Relaxed structures: CuZn(110) on Ta-ended Ta2N(0001) (ε-Fe2N structure)

The metal film is strained to fit the substrate, and the learned potential PET-MAD placed it. DFT then relaxed the substrate's upper half and the film's two nearest planes, with the rest of the film rigid.

The interface (40 Cu, 30 N, 60 Ta and 40 Zn atoms), relaxed in r2SCAN+rVV10:
170
Lattice="5.2789 0 0 -2.6394 22.8585 0 0 0 27.8156" pbc="T T F"
N 2.64 1.524 5.5
N 0.001 3.048 5.5
N 0 6.095 5.5
N 2.64 7.62 5.5
N 2.64 10.667 5.5
N 0.001 12.191 5.5
N 0 15.239 5.5
N 2.64 16.763 5.5
N 2.64 19.81 5.5
N 0.001 21.335 5.5
Ta 3.474 0 6.427
Ta 0.903 1.564 6.427
Ta 3.543 3.007 6.427
Ta 0.834 4.572 6.427
Ta 3.543 6.136 6.427
Ta 0.903 7.578 6.427
Ta 3.474 9.143 6.427
Ta 0.903 10.707 6.427
Ta 3.543 12.15 6.427
Ta 0.834 13.715 6.427
Ta -1.736 15.279 6.427
Ta 0.904 16.722 6.427
Ta -1.805 18.287 6.427
Ta 0.903 19.851 6.427
Ta -1.736 21.294 6.427
N 0 0 7.675
N 2.64 4.571 7.675
N 0 9.143 7.675
N 2.64 13.715 7.675
N 0 18.287 7.675
Ta 1.759 0 8.859
Ta 4.399 1.523 8.859
Ta 1.76 3.049 8.859
Ta 4.398 4.572 8.859
Ta 1.76 6.095 8.859
Ta -0.879 7.62 8.859
Ta 1.759 9.143 8.859
Ta -0.879 10.667 8.859
Ta 1.76 12.192 8.859
Ta -0.881 13.715 8.859
Ta 1.76 15.238 8.859
Ta -0.879 16.764 8.859
Ta 1.759 18.287 8.859
Ta -0.879 19.81 8.859
Ta 1.76 21.335 8.859
N 2.648 1.524 10.106
N -0.002 3.047 10.118
N 0.004 6.09 10.121
N 2.642 7.626 10.114
N 2.645 10.67 10.116
N -0.007 12.2 10.129
N -0.012 15.236 10.117
N 2.65 16.765 10.11
N 2.646 19.812 10.121
N 0.006 21.332 10.119
Ta 3.547 -0.001 11.347
Ta 0.889 1.51 11.342
Ta 0.872 10.659 11.348
Ta 0.878 16.776 11.33
Ta 3.5 3.047 11.358
Ta 0.878 4.555 11.382
Ta 3.51 6.1 11.352
Ta 0.873 7.624 11.359
Ta 3.534 9.148 11.364
Ta 3.506 12.19 11.383
Ta 0.861 13.731 11.385
Ta 3.499 15.24 11.373
Ta -1.735 18.289 11.367
Ta 0.884 19.805 11.364
Ta -1.743 21.332 11.377
N 2.631 4.587 12.582
N 0.011 9.152 12.61
N 2.605 13.71 12.6
N -0.002 18.294 12.613
N -2.624 22.853 12.601
Ta 4.517 1.688 13.679
Ta 4.456 4.623 13.701
Ta 1.874 9.135 13.732
Ta -0.733 16.588 13.738
Ta 1.847 18.278 13.704
Ta 1.668 21.297 13.726
Ta 1.843 0.018 13.774
Ta 1.728 6.209 13.763
Ta 4.402 7.551 13.796
Ta -0.858 10.741 13.792
Ta 1.587 12.175 13.773
Ta -0.899 13.688 13.8
Ta 1.828 15.328 13.849
Ta -0.996 19.872 13.819
Ta 1.857 3.018 13.905
Cu -2.001 17.386 15.839
Cu 0.635 1.28 15.927
Cu 3.035 5.41 15.874
Zn 3.195 1.11 15.959
Cu 4.367 3.295 16.026
Zn 0.255 5.661 16.023
Zn 2.877 7.813 16.028
Cu 0.415 8.126 16.002
Zn 1.339 10.403 16.047
Cu 0.605 14.634 16.042
Zn 0.815 17.091 15.998
Cu 2.004 19.534 16.039
Cu 0.363 21.526 16.005
Zn -2.141 21.693 15.97
Zn -0.196 12.342 16.08
Cu 2.635 12.647 16.062
Zn 3.37 14.963 16.075
Cu 3.827 10.004 16.154
Zn -0.552 19.27 16.335
Zn 1.685 3.462 16.45
Cu 1.842 22.839 17.921
Zn 1.621 6.764 18.047
Cu 4.261 6.816 17.979
Zn -0.566 16.036 18.043
Cu 2.057 16.009 18
Zn -0.798 22.845 18.013
Cu 2.312 9.109 18.117
Cu -1.126 13.666 18.092
Zn 1.494 13.663 18.133
Zn 3.008 18.257 18.148
Zn 0.077 2.216 18.169
Cu 2.795 2.193 18.215
Zn 3.393 4.541 18.163
Zn -0.277 9.113 18.176
Cu 0.606 11.397 18.214
Zn 3.235 11.391 18.151
Cu 0.478 18.226 18.237
Cu -1.594 20.578 18.178
Zn 1.08 20.568 18.176
Cu 0.624 4.568 18.26
Cu 0.965 1.11 20.172
Zn 3.604 1.11 20.172
Zn 1.757 3.396 20.172
Cu 4.396 3.396 20.172
Zn -0.091 5.682 20.172
Cu 2.549 5.682 20.172
Cu 0.701 7.968 20.172
Zn 3.34 7.968 20.172
Cu -1.147 10.253 20.172
Zn 1.493 10.253 20.172
Zn -0.355 12.539 20.172
Cu 2.284 12.539 20.172
Cu 0.437 14.825 20.172
Zn 3.076 14.825 20.172
Cu -1.411 17.111 20.172
Zn 1.229 17.111 20.172
Zn -0.619 19.397 20.172
Cu 2.021 19.397 20.172
Zn -2.467 21.683 20.172
Cu 0.173 21.683 20.172
Zn 0.041 2.253 22.227
Cu 2.681 2.253 22.227
Cu 0.833 4.539 22.227
Zn 3.472 4.539 22.227
Zn 1.625 6.825 22.227
Cu 4.264 6.825 22.227
Zn -0.223 9.111 22.227
Cu 2.417 9.11 22.227
Cu 0.569 11.396 22.227
Zn 3.208 11.396 22.227
Cu -1.279 13.682 22.227
Zn 1.361 13.682 22.227
Zn -0.487 15.968 22.227
Cu 2.153 15.968 22.227
Cu 0.305 18.254 22.227
Zn 2.944 18.254 22.227
Cu -1.543 20.54 22.227
Zn 1.097 20.54 22.227
Zn -0.751 22.826 22.227
Cu 1.889 22.826 22.227

The strained film alone (40 Cu and 40 Zn atoms), relaxed in r2SCAN+rVV10:
80
Lattice="5.2789 0 0 -2.6394 22.8585 0 0 0 27.8156" pbc="T T F"
Zn 3.438 1.103 15.995
Zn 1.727 3.355 15.979
Zn 0.032 5.614 16.034
Zn 3.072 7.977 15.987
Zn 1.42 10.225 15.997
Zn -0.385 12.483 15.99
Zn 3.208 14.74 16.041
Zn 0.892 17.132 15.958
Zn -0.718 19.346 15.981
Cu 0.423 8.009 16.135
Cu -1.761 17.15 16.117
Zn -2.459 21.602 16.052
Cu 0.791 1.116 16.164
Cu 4.369 3.351 16.166
Cu 2.683 5.588 16.201
Cu 4.069 10.197 16.184
Cu 2.244 12.509 16.179
Cu 0.578 14.718 16.198
Cu 1.918 19.326 16.166
Cu 0.194 21.595 16.214
Cu 4.209 6.851 18.038
Cu 2.05 16.019 18.022
Cu 2.668 2.265 18.145
Cu 0.907 4.519 18.146
Zn 1.577 6.847 18.105
Cu 0.584 11.409 18.117
Zn -0.575 15.996 18.07
Cu -1.468 20.52 18.141
Zn -0.802 22.841 18.117
Cu 1.827 22.854 18.084
Zn 0.034 2.262 18.184
Zn 3.539 4.529 18.198
Zn -0.233 9.124 18.197
Cu 2.402 9.131 18.154
Zn 3.219 11.403 18.16
Cu -1.18 13.657 18.152
Zn 1.445 13.682 18.205
Cu 0.3 18.268 18.162
Zn 2.937 18.27 18.194
Zn 1.155 20.535 18.187
Cu 0.965 1.11 20.172
Zn 3.604 1.11 20.172
Zn 1.757 3.396 20.172
Cu 4.396 3.396 20.172
Zn -0.091 5.682 20.172
Cu 2.549 5.682 20.172
Cu 0.701 7.968 20.172
Zn 3.34 7.968 20.172
Cu -1.147 10.253 20.172
Zn 1.493 10.253 20.172
Zn -0.355 12.539 20.172
Cu 2.284 12.539 20.172
Cu 0.437 14.825 20.172
Zn 3.076 14.825 20.172
Cu -1.411 17.111 20.172
Zn 1.229 17.111 20.172
Zn -0.619 19.397 20.172
Cu 2.021 19.397 20.172
Zn -2.467 21.683 20.172
Cu 0.173 21.683 20.172
Zn 0.041 2.253 22.227
Cu 2.681 2.253 22.227
Cu 0.833 4.539 22.227
Zn 3.472 4.539 22.227
Zn 1.625 6.825 22.227
Cu 4.264 6.825 22.227
Zn -0.223 9.111 22.227
Cu 2.417 9.11 22.227
Cu 0.569 11.396 22.227
Zn 3.208 11.396 22.227
Cu -1.279 13.682 22.227
Zn 1.361 13.682 22.227
Zn -0.487 15.968 22.227
Cu 2.153 15.968 22.227
Cu 0.305 18.254 22.227
Zn 2.944 18.254 22.227
Cu -1.543 20.54 22.227
Zn 1.097 20.54 22.227
Zn -0.751 22.826 22.227
Cu 1.889 22.826 22.227

The substrate's slab alone (30 N and 60 Ta atoms), relaxed in r2SCAN+rVV10:
90
Lattice="5.2789 0 0 -2.6394 22.8585 0 0 0 27.8156" pbc="T T F"
N 2.64 1.524 5.5
N 0.001 3.048 5.5
N 0 6.095 5.5
N 2.64 7.62 5.5
N 2.64 10.667 5.5
N 0.001 12.191 5.5
N 0 15.239 5.5
N 2.64 16.763 5.5
N 2.64 19.81 5.5
N 0.001 21.335 5.5
Ta 3.474 0 6.427
Ta 0.903 1.564 6.427
Ta 3.543 3.007 6.427
Ta 0.834 4.572 6.427
Ta 3.543 6.136 6.427
Ta 0.903 7.578 6.427
Ta 3.474 9.143 6.427
Ta 0.903 10.707 6.427
Ta 3.543 12.15 6.427
Ta 0.834 13.715 6.427
Ta -1.736 15.279 6.427
Ta 0.904 16.722 6.427
Ta -1.805 18.287 6.427
Ta 0.903 19.851 6.427
Ta -1.736 21.294 6.427
N 0 0 7.675
N 2.64 4.571 7.675
N 0 9.143 7.675
N 2.64 13.715 7.675
N 0 18.287 7.675
Ta 1.759 0 8.859
Ta 4.399 1.523 8.859
Ta 1.76 3.049 8.859
Ta 4.398 4.572 8.859
Ta 1.76 6.095 8.859
Ta -0.879 7.62 8.859
Ta 1.759 9.143 8.859
Ta -0.879 10.667 8.859
Ta 1.76 12.192 8.859
Ta -0.881 13.715 8.859
Ta 1.76 15.238 8.859
Ta -0.879 16.764 8.859
Ta 1.759 18.287 8.859
Ta -0.879 19.81 8.859
Ta 1.76 21.335 8.859
N 2.64 1.525 10.122
N 0.001 3.047 10.123
N 0 6.097 10.122
N 2.64 7.619 10.123
N 2.64 10.669 10.122
N 0.001 12.19 10.123
N 0 15.241 10.122
N 2.64 16.762 10.123
N 2.64 19.812 10.122
N 0.001 21.334 10.123
Ta 3.534 0.001 11.352
Ta 0.876 1.513 11.364
Ta 3.515 3.06 11.363
Ta 0.895 4.572 11.352
Ta 3.515 6.085 11.364
Ta 0.876 7.632 11.363
Ta 3.534 9.144 11.352
Ta 0.876 10.656 11.364
Ta 3.515 12.203 11.363
Ta 0.895 13.716 11.352
Ta 3.515 15.228 11.364
Ta 0.876 16.775 11.363
Ta -1.744 18.288 11.352
Ta 0.876 19.8 11.364
Ta -1.764 21.347 11.363
N 5.272 0.002 12.606
N 2.632 4.574 12.606
N -0.007 9.145 12.606
N 2.632 13.717 12.606
N -0.007 18.289 12.606
Ta 1.823 0.004 13.738
Ta 4.333 1.604 13.715
Ta 1.701 2.981 13.723
Ta 4.463 4.575 13.738
Ta 1.694 6.175 13.715
Ta 4.34 7.552 13.723
Ta 1.823 9.147 13.738
Ta -0.946 10.747 13.715
Ta 1.701 12.124 13.723
Ta -0.816 13.719 13.738
Ta 1.694 15.319 13.715
Ta -0.939 16.696 13.723
Ta 1.823 18.29 13.738
Ta -0.946 19.89 13.715
Ta 1.701 21.267 13.723

The strained film alone (40 Cu and 40 Zn atoms), relaxed in r2SCAN+rVV10:
80
Lattice="5.2789 0 0 -2.6394 22.8585 0 0 0 27.8156" pbc="T T F"
Zn 3.705 1.594 15.958
Zn 1.858 3.88 15.958
Zn 0.01 6.166 15.958
Zn 3.441 8.452 15.958
Zn 1.594 10.738 15.958
Zn -0.254 13.024 15.958
Zn 3.178 15.309 15.958
Zn 1.33 17.595 15.958
Zn -0.518 19.881 15.958
Zn -2.366 22.167 15.958
Cu 1.066 1.594 16.147
Cu 4.497 3.88 16.147
Cu 2.65 6.166 16.147
Cu 0.802 8.452 16.147
Cu -1.046 10.738 16.147
Cu 2.386 13.024 16.147
Cu 0.538 15.309 16.147
Cu -1.31 17.595 16.147
Cu 2.122 19.881 16.147
Cu 0.274 22.167 16.147
Zn 1.988 0.45 18.126
Cu 4.627 0.45 18.069
Zn 0.14 2.736 18.126
Cu 2.78 2.736 18.069
Cu 0.932 5.022 18.069
Zn 3.572 5.022 18.126
Zn 1.724 7.308 18.126
Cu 4.363 7.308 18.069
Zn -0.124 9.594 18.126
Cu 2.516 9.594 18.07
Cu 0.668 11.879 18.069
Zn 3.308 11.879 18.126
Cu -1.179 14.165 18.07
Zn 1.46 14.165 18.126
Zn -0.387 16.451 18.126
Cu 2.252 16.451 18.069
Cu 0.404 18.737 18.07
Zn 3.044 18.737 18.126
Cu -1.443 21.023 18.069
Zn 1.196 21.023 18.126
Cu 1.067 1.595 20.127
Zn 3.706 1.595 20.127
Zn 1.859 3.881 20.127
Cu 4.498 3.881 20.127
Zn 0.011 6.167 20.127
Cu 2.65 6.167 20.127
Cu 0.803 8.453 20.127
Zn 3.442 8.453 20.127
Cu -1.045 10.739 20.127
Zn 1.595 10.739 20.127
Zn -0.253 13.025 20.127
Cu 2.387 13.024 20.127
Cu 0.539 15.31 20.127
Zn 3.178 15.31 20.127
Cu -1.309 17.596 20.127
Zn 1.331 17.596 20.127
Zn -0.517 19.882 20.127
Cu 2.123 19.882 20.127
Zn -2.365 22.168 20.127
Cu 0.275 22.168 20.127
Zn 1.991 0.452 22.182
Cu 4.63 0.452 22.182
Zn 0.143 2.738 22.182
Cu 2.782 2.738 22.182
Cu 0.935 5.024 22.182
Zn 3.574 5.024 22.182
Zn 1.727 7.31 22.182
Cu 4.366 7.31 22.182
Zn -0.121 9.596 22.182
Cu 2.518 9.596 22.182
Cu 0.671 11.882 22.182
Zn 3.31 11.882 22.182
Cu -1.177 14.167 22.182
Zn 1.463 14.167 22.182
Zn -0.385 16.453 22.182
Cu 2.254 16.453 22.182
Cu 0.407 18.739 22.182
Zn 3.046 18.739 22.182
Cu -1.441 21.025 22.182
Zn 1.199 21.025 22.182
